Relaxed crystal structures

Rb3Ni2O4 (Cmcm), relaxed in r2SCAN:
{"group": "Cmcm", "cell": {"a": 6.226, "b": 9.517, "c": 10.647}, "sites": [["Rb", "4c", 0, 0.7095, 0.25], ["Rb", "8f", 0, 0.3455, 0.074], ["Ni", "4a", 0, 0, 0], ["Ni", "4c", 0, 0.0579, 0.25], ["O", "16h", 0.1946, 0.0556, 0.1198]]}

Rb3NiO4 (I-42m), relaxed in r2SCAN:
{"group": "I-42m", "cell": {"a": 6.736, "c": 7.168}, "sites": [["Rb", "2b", 0, 0, 0.5], ["Rb", "4d", 0, 0.5, 0.25], ["Ni", "2a", 0, 0, 0], ["O", "8i", 0.1562, 0.1562, 0.1209]]}

Rb5NiO2 (Immm), relaxed in r2SCAN:
{"group": "Immm", "cell": {"a": 8.315, "b": 8.213, "c": 8.874}, "sites": [["Ni", "2a", 0, 0, 0], ["Rb", "2c", 0.5, 0.5, 0], ["Rb", "8k", 0.25, 0.25, 0.25], ["O", "4i", 0, 0, 0.2006]]}

Rb4NiO3 (R3), relaxed in r2SCAN:
{"group": "R3", "cell": {"a": 7.135, "c": 12.282}, "sites": [["Ni", "3a", 0, 0, 0], ["Rb", "3a", 0, 0, 0.7501], ["Rb", "9b", 0.2428, 0.3131, 0.2064], ["O", "9b", 0.269, 1.0262, -0.0142]]}

Rb3NiO3 (P42nm), relaxed in r2SCAN:
{"group": "P4_2nm", "cell": {"a": 5.915, "c": 9.332}, "sites": [["Ni", "2a", 0, 0, 0], ["Rb", "2a", 0, 0, 0.4705], ["Rb", "4b", 0, 0.5, 0.2244], ["O", "2a", 0, 0, 0.1933], ["O", "4c", 0.187, 0.187, 0.9214]]}

Rb4NiO3 (Cc), relaxed in r2SCAN:
{"group": "Cc", "cell": {"a": 6.302, "b": 18.346, "c": 6.879, "beta": 113.31}, "sites": [["Ni", "4a", 0.333, 0.1234, 0.166], ["O", "4a", 0.0708, 0.07, 0.0322], ["O", "4a", 0.5785, 0.1007, 0.4127], ["O", "4a", 0.3823, 0.1877, -0.0225], ["Rb", "4a", 0.8312, 0.1929, 0.2414], ["Rb", "4a", 0.2978, 0.0677, 0.6882], ["Rb", "4a", 0.8605, 0.1905, 0.7532], ["Rb", "4a", 0.7876, 1.0098, 0.1952]]}

Rb3NiO2 (P3121), relaxed in r2SCAN:
{"group": "P3_121", "cell": {"a": 5.86, "c": 14.724}, "sites": [["Ni", "3a", 0.396, 0, "1/3"], ["Rb", "3b", 0.282, 0, "5/6"], ["Rb", "6c", 0.3809, 0.0779, 0.5852], ["O", "6c", 0.5318, 0.2723, 0.4064]]}
